Relaxed structures: C2/m HgCdO2(11-1) on P3221 SiO2(10-11)

3 cells of HgCdO2(11-1) on 2 of SiO2(10-11), with [011] along [2-1-1-3]; the film is strained by +0.5% and −4.0% in the plane and +2.2% along its normal. The learned potential PET-MAD placed the film on the substrate, for up to three pairs of terminations. DFT then relaxed up to 6 Å on each side of the interface, with the rest of the substrate held and the rest of the film rigid, and the same atoms of each slab alone.

The interface (24 Cd, 24 Hg, 120 O and 36 Si atoms), relaxed in r2SCAN+rVV10:
204
Lattice="2.437 6.8404 0 -9.748 0 0 0 0 56" pbc="T T F"
O -6.531 0.142 7.34
O -1.657 0.142 7.34
O -6.568 5.485 7.487
O -1.694 5.485 7.487
Si -2.732 6.693 7.95
Si 2.142 6.693 7.95
O -8.046 3.316 8.072
O -3.172 3.316 8.072
Si -6.868 4.304 8.53
Si -1.994 4.304 8.53
O -9.238 1.047 8.684
O -4.364 1.047 8.684
Si -4.204 2.579 9.078
Si 0.67 2.579 9.078
O -5.615 3.442 9.094
O -0.741 3.442 9.094
O -7.765 5.482 9.529
O -2.891 5.482 9.529
O -8.293 2.608 10.527
O -3.419 2.608 10.527
O -6.335 0.697 10.898
O -1.461 0.697 10.898
Si -3.702 5.924 10.919
Si 1.172 5.924 10.919
O -5.158 5.261 11.12
O -0.284 5.261 11.12
Si -7.229 1.904 11.537
Si -2.355 1.904 11.537
O -6.204 3.045 12.116
O -1.33 3.045 12.116
O -7.618 5.372 12.095
O -2.744 5.372 12.095
Si -6.179 4.657 12.243
Si -1.305 4.657 12.243
O -8.073 1.264 12.753
O -3.199 1.264 12.753
O -5.636 5.041 13.711
O -0.762 5.041 13.711
Si -8.616 1.648 14.221
Si -3.742 1.648 14.221
O -3.767 3.26 14.348
O 1.107 3.26 14.348
O -5.219 1.033 14.416
O -0.345 1.033 14.416
Si -4.701 4.455 14.893
Si 0.173 4.455 14.893
O -7.656 1.036 15.369
O -2.782 1.036 15.369
O -3.767 5.65 15.438
O 1.107 5.65 15.438
Si -6.179 0.421 15.564
Si -1.305 0.421 15.564
O -5.636 3.869 16.074
O -0.762 3.869 16.074
O -5.636 0.805 17.032
O -0.762 0.805 17.032
Si -6.179 4.253 17.542
Si -1.305 4.253 17.542
O -7.656 3.638 17.737
O -2.782 3.638 17.737
O -6.204 5.864 17.669
O -1.33 5.864 17.669
Si -9.575 0.219 18.214
Si -4.701 0.219 18.214
O -5.219 3.641 18.691
O -0.345 3.641 18.691
O -8.641 1.414 18.759
O -3.767 1.414 18.759
Si -8.616 3.026 18.886
Si -3.742 3.026 18.886
O -3.199 6.474 19.396
O 1.675 6.474 19.396
O -8.073 3.41 20.354
O -3.199 3.41 20.354
Si -6.151 0.032 20.877
Si -1.299 0.014 20.865
O -6.173 1.649 20.981
O -1.318 1.63 20.977
O -0.331 6.216 21.041
O -5.195 6.293 21.133
Si -7.104 2.849 21.518
Si -2.26 2.816 21.529
O -6.165 4.041 22.048
O -2.743 6.272 22.018
O 2.099 6.254 22.015
O -1.347 4.014 22.107
Si -6.173 5.648 22.249
Si -1.277 5.631 22.219
O -3.194 2.165 22.686
O -8.017 2.295 22.736
O -0.685 6.04 23.655
O -5.72 5.975 23.76
Si -3.761 2.581 24.131
Si -8.572 2.702 24.186
O -3.833 4.185 24.192
O -5.188 1.865 24.41
O -0.313 2.098 24.356
O 1.164 4.292 24.403
Si -4.822 5.265 24.927
Si 0.141 5.462 24.936
O -7.668 1.972 25.336
O -2.768 2.046 25.314
O 1.141 6.693 25.412
Si -6.208 1.269 25.504
Si -1.256 1.467 25.479
O -3.853 6.496 25.453
O -5.603 4.526 26.091
O -0.822 4.998 26.087
O -0.774 1.858 27.022
O -5.802 1.559 27.067
Hg -4.461 2.998 27.624
Hg -6.97 5.394 27.948
Hg -2.2 0.766 28.036
Cd -8.229 1.994 27.956
O -5.528 6.764 28.005
Cd -0.89 4.298 28.08
Cd -3.392 6.289 28.098
O 1.349 4.059 28.414
O -3.117 4.129 28.518
O -1.223 6.546 28.757
O -8.256 1.865 30.303
O -0.929 4.052 30.348
O -3.453 6.472 30.408
Cd 1.244 4.043 30.846
Hg 0.06 0.612 30.865
Hg -2.452 2.893 30.871
Hg -4.885 5.191 30.878
Cd -6.103 1.741 30.964
Cd -1.228 6.276 30.957
O -6.306 3.919 31.415
O -3.908 1.69 31.475
O 1.043 6.237 31.45
O -6.402 1.472 33.149
O 0.909 3.753 33.149
O -1.528 6.033 33.149
Hg -7.782 0.193 33.776
Cd -4.128 1.332 33.776
Hg -0.471 2.474 33.776
Cd -6.565 3.612 33.776
Hg -2.908 4.754 33.776
Cd 0.746 5.892 33.776
O -1.852 1.193 34.401
O -4.289 3.473 34.401
O -6.726 5.753 34.401
O -4.484 1.044 36.044
O -6.921 3.324 36.044
O 0.39 5.604 36.044
Cd -2.209 0.903 36.671
Hg -8.301 2.045 36.671
Cd -4.646 3.183 36.671
Hg -0.99 4.325 36.671
Cd -7.083 5.463 36.671
Hg -3.427 6.605 36.671
O 0.067 0.764 37.296
O -2.37 3.044 37.296
O -4.807 5.324 37.296
O -2.566 0.615 38.939
O -5.003 2.895 38.939
O -7.44 5.175 38.939
Cd -0.291 0.474 39.566
Hg -6.383 1.616 39.567
Cd -2.728 2.754 39.566
Hg 0.928 3.896 39.567
Cd -5.165 5.035 39.566
Hg -1.509 6.176 39.567
O -7.763 0.335 40.191
O -0.452 2.615 40.191
O -2.889 4.895 40.191
O -0.647 0.186 41.835
O -3.084 2.466 41.835
O -5.521 4.746 41.835
Cd -8.121 0.045 42.462
Hg -4.465 1.187 42.462
Cd -0.81 2.325 42.462
Hg -6.902 3.467 42.462
Cd -3.247 4.606 42.462
Hg 0.409 5.747 42.462
O -8.282 2.186 43.087
O -0.971 4.466 43.087
O -3.408 6.746 43.087
O -1.04 2.015 44.76
O -3.477 4.295 44.76
O -5.914 6.575 44.76
Hg -2.483 0.794 45.285
Hg -4.92 3.074 45.285
Hg -7.357 5.354 45.285
Cd -8.589 1.926 45.358
Cd -1.278 4.206 45.358
Cd -3.715 6.486 45.358
O -6.367 1.858 45.811
O 0.944 4.138 45.811
O -1.493 6.418 45.811
O -8.778 1.739 47.722
O -1.467 4.019 47.722
O -3.904 6.299 47.722
Cd -6.511 1.688 48.082
Cd 0.8 3.969 48.082
Cd -1.637 6.249 48.082
Hg -0.488 0.487 48.209
Hg -2.925 2.768 48.209
Hg -5.362 5.048 48.209
O -4.373 1.512 48.635
O -6.81 3.792 48.635
O 0.501 6.072 48.635

The strained slab of C2/m HgCdO2(11-1) alone (24 Cd, 24 Hg and 48 O atoms), relaxed in r2SCAN+rVV10:
96
Lattice="2.437 6.8404 0 -9.748 0 0 0 0 34.56" pbc="T T F"
O -0.525 2.186 6.753
O -2.962 4.466 6.754
O -5.399 6.747 6.753
Hg -1.973 0.934 7.203
Hg -4.41 3.214 7.203
Hg -6.847 5.495 7.203
Cd -8.136 2.009 7.318
Cd -0.825 4.289 7.318
Cd -3.263 6.569 7.318
O -5.874 1.957 7.678
O 1.437 4.237 7.678
O -1 6.518 7.678
O -8.282 1.837 9.586
O -0.971 4.117 9.586
O -3.408 6.397 9.585
Cd -6.067 1.766 10.05
Cd 1.244 4.046 10.05
Cd -1.193 6.326 10.05
Hg 0.015 0.619 10.116
Hg -2.422 2.899 10.116
Hg -4.859 5.179 10.117
O -3.873 1.676 10.641
O -6.31 3.956 10.641
O 1.001 6.236 10.641
O -6.38 1.495 12.314
O 0.931 3.775 12.314
O -1.506 6.055 12.314
Hg -7.76 0.216 12.941
Cd -4.106 1.355 12.941
Hg -0.449 2.496 12.941
Cd -6.543 3.635 12.941
Hg -2.886 4.776 12.941
Cd 0.768 5.915 12.941
O -1.83 1.215 13.566
O -4.267 3.495 13.566
O -6.704 5.776 13.566
O -4.462 1.066 15.209
O -6.899 3.346 15.209
O 0.412 5.626 15.209
Cd -2.187 0.926 15.836
Hg -8.279 2.067 15.836
Cd -4.624 3.206 15.836
Hg -0.968 4.347 15.836
Cd -7.061 5.486 15.836
Hg -3.405 6.627 15.836
O 0.089 0.786 16.461
O -2.348 3.067 16.461
O -4.785 5.347 16.461
O -2.544 0.637 18.105
O -4.981 2.917 18.105
O -7.418 5.197 18.105
Cd -0.269 0.497 18.732
Hg -6.361 1.638 18.732
Cd -2.706 2.777 18.732
Hg 0.95 3.918 18.732
Cd -5.143 5.057 18.732
Hg -1.487 6.199 18.732
O -7.741 0.357 19.357
O -0.43 2.638 19.357
O -2.867 4.918 19.357
O -0.625 0.208 21
O -3.062 2.488 21
O -5.499 4.769 21
Cd -8.099 0.068 21.627
Hg -4.443 1.209 21.627
Cd -0.788 2.348 21.627
Hg -6.88 3.489 21.627
Cd -3.225 4.628 21.627
Hg 0.431 5.77 21.627
O -8.26 2.209 22.252
O -0.949 4.489 22.252
O -3.386 6.769 22.252
O -1.018 2.038 23.925
O -3.455 4.318 23.925
O -5.892 6.598 23.925
Hg -2.461 0.816 24.45
Hg -4.898 3.096 24.45
Hg -7.335 5.377 24.45
Cd -8.567 1.949 24.524
Cd -1.256 4.229 24.524
Cd -3.693 6.509 24.524
O -6.346 1.881 24.976
O 0.965 4.161 24.976
O -1.471 6.441 24.976
O -8.756 1.761 26.887
O -1.445 4.042 26.887
O -3.882 6.322 26.887
Cd -6.489 1.711 27.247
Cd 0.822 3.991 27.247
Cd -1.615 6.271 27.247
Hg -0.466 0.51 27.374
Hg -2.903 2.79 27.374
Hg -5.34 5.07 27.374
O -4.351 1.534 27.8
O -6.788 3.814 27.8
O 0.523 6.095 27.8

The interface (24 Cd, 24 Hg, 120 O and 36 Si atoms), relaxed in r2SCAN+rVV10:
204
Lattice="2.437 6.8404 0 -9.748 0 0 0 0 57.6" pbc="T T F"
O -5.492 2.595 7.27
O -0.618 2.595 7.27
Si -6.115 3.105 8.563
Si -1.241 3.105 8.563
O -6.097 4.836 8.762
O -1.223 4.836 8.762
O -7.676 2.795 8.951
O -2.802 2.795 8.951
Si -6.719 5.871 9.725
Si -1.845 5.871 9.725
O -8.597 0.482 9.821
O -3.723 0.482 9.821
Si -8.653 2.146 10.012
Si -3.78 2.146 10.012
O -5.29 2.668 9.959
O -0.416 2.668 9.959
O -3.141 5.514 10.568
O 1.733 5.514 10.568
O -8.117 2.411 11.52
O -3.243 2.411 11.52
Si -3.751 5.906 12.042
Si 1.123 5.906 12.042
O -6.204 0.659 12.145
O -1.33 0.659 12.145
O -5.261 5.304 12.137
O -0.387 5.304 12.137
Si -7.153 1.862 12.671
Si -2.279 1.862 12.671
O -6.204 3.045 13.216
O -1.33 3.045 13.216
O -7.673 5.252 13.157
O -2.799 5.252 13.157
Si -6.179 4.657 13.343
Si -1.305 4.657 13.343
O -8.073 1.264 13.853
O -3.199 1.264 13.853
O -5.636 5.041 14.811
O -0.762 5.041 14.811
Si -8.616 1.648 15.321
Si -3.742 1.648 15.321
O -3.767 3.26 15.448
O 1.107 3.26 15.448
O -5.219 1.033 15.516
O -0.345 1.033 15.516
Si -4.701 4.455 15.993
Si 0.173 4.455 15.993
O -7.656 1.036 16.47
O -2.782 1.036 16.47
O -3.767 5.65 16.538
O 1.107 5.65 16.538
Si -6.179 0.421 16.665
Si -1.305 0.421 16.665
O -5.636 3.869 17.174
O -0.762 3.869 17.174
O -5.636 0.805 18.133
O -0.762 0.805 18.133
Si -6.179 4.253 18.643
Si -1.305 4.253 18.643
O -7.656 3.638 18.838
O -2.782 3.638 18.838
O -6.204 5.864 18.769
O -1.33 5.864 18.769
Si -9.575 0.219 19.314
Si -4.701 0.219 19.314
O -5.219 3.641 19.791
O -0.345 3.641 19.791
O -8.641 1.414 19.859
O -3.767 1.414 19.859
Si -8.616 3.026 19.986
Si -3.742 3.026 19.986
O -3.199 6.474 20.496
O 1.675 6.474 20.496
O -8.073 3.41 21.454
O -3.199 3.41 21.454
Si -1.37 0.034 21.923
Si -6.192 0.047 21.959
O -0.397 6.241 21.983
O -1.336 1.618 22.131
O -6.179 1.653 22.066
O -5.286 6.37 22.191
Si -7.119 2.838 22.625
Si -2.273 2.848 22.66
O -6.16 4.065 23.034
O -1.284 4.045 23.073
O -2.786 6.247 23.083
Si -1.304 5.64 23.202
O 1.962 6.208 23.268
Si -6.116 5.624 23.359
O -8.062 2.329 23.816
O -3.176 2.324 23.865
O -0.479 6.072 24.523
O -5.651 5.936 24.828
Si 1.074 5.97 24.914
O 1.585 4.51 25.239
Si -8.492 2.904 25.288
Si -3.635 2.818 25.367
O -3.539 4.434 25.376
O -0.314 2.728 25.526
O -5.174 2.428 25.561
O -0.893 0.263 25.863
O -6.023 0.077 26.026
Si -4.501 5.602 26.004
O -2.674 2.108 26.437
O -7.614 2.183 26.394
Si -6.099 1.583 26.622
Si -1.088 1.745 26.613
O -5.165 5.3 27.391
O -0.491 1.704 28.038
O -5.695 1.743 28.124
Hg -6.11 4.251 28.825
O 0.303 5.264 29.143
O -2.038 3.67 29.349
Cd 0.266 3.059 29.682
Hg 1.76 6.489 29.712
Hg -3.338 2.288 29.81
Cd -1.703 5.665 29.916
Cd -6.798 1.141 29.978
O -7.14 3.353 30.243
O -8.96 0.823 30.386
O -4.563 0.847 30.446
O 0.352 3.3 31.996
O -6.853 0.926 32.238
O -1.992 5.439 32.174
Hg -1.017 1.997 32.606
Cd -7.159 3.141 32.601
Cd -4.67 0.817 32.717
Hg -3.468 4.23 32.693
Cd 0.191 5.38 32.723
Hg -5.937 6.56 32.672
O -2.423 0.727 33.203
O -4.941 3.038 33.233
O -7.377 5.304 33.229
O -5.014 0.548 34.914
O -7.451 2.828 34.914
O -0.14 5.108 34.914
Cd -2.739 0.408 35.541
Hg -8.831 1.549 35.541
Cd -5.176 2.688 35.541
Hg -1.52 3.829 35.541
Cd -7.613 4.968 35.541
Hg -3.957 6.109 35.541
O -0.463 0.268 36.166
O -2.9 2.548 36.166
O -5.337 4.829 36.166
O -3.095 0.119 37.81
O -5.532 2.399 37.81
O -7.97 4.679 37.81
Hg -6.913 1.12 38.437
Cd -3.258 2.259 38.437
Hg 0.398 3.4 38.437
Cd -5.695 4.539 38.437
Hg -2.039 5.681 38.437
Cd 1.616 6.819 38.437
O -0.982 2.119 39.062
O -3.419 4.4 39.062
O -5.856 6.68 39.062
O -3.614 1.97 40.705
O -6.051 4.25 40.705
O 1.26 6.531 40.705
Hg -4.995 0.691 41.332
Cd -1.34 1.83 41.332
Hg -7.431 2.971 41.332
Cd -3.777 4.11 41.332
Hg -0.12 5.252 41.332
Cd -6.214 6.39 41.332
O -8.812 1.69 41.957
O -1.501 3.971 41.957
O -3.938 6.251 41.957
O -1.696 1.541 43.6
O -4.133 3.821 43.6
O -6.57 6.102 43.6
Hg -3.076 0.262 44.227
Cd -9.169 1.401 44.227
Hg -5.513 2.542 44.227
Cd -1.858 3.681 44.227
Hg -7.95 4.823 44.227
Cd -4.295 5.961 44.227
O -6.893 1.262 44.852
O 0.418 3.542 44.852
O -2.019 5.822 44.852
O 0.349 1.091 46.526
O -2.088 3.371 46.526
O -4.525 5.651 46.526
Cd -7.2 1.002 47.124
Hg -3.531 2.15 47.05
Cd 0.111 3.282 47.124
Hg -5.968 4.43 47.05
Cd -2.326 5.562 47.124
Hg 1.343 6.71 47.05
O -4.979 0.934 47.576
O -7.416 3.214 47.576
O -0.105 5.494 47.576
O -7.389 0.814 49.487
O -0.078 3.095 49.487
O -2.515 5.375 49.487
Cd -5.123 0.764 49.848
Cd -7.56 3.044 49.848
Cd -0.249 5.324 49.848
Hg -1.537 1.843 49.974
Hg -3.974 4.123 49.974
Hg -6.411 6.404 49.974
O -2.984 0.587 50.401
O -5.421 2.867 50.401
O -7.858 5.147 50.401
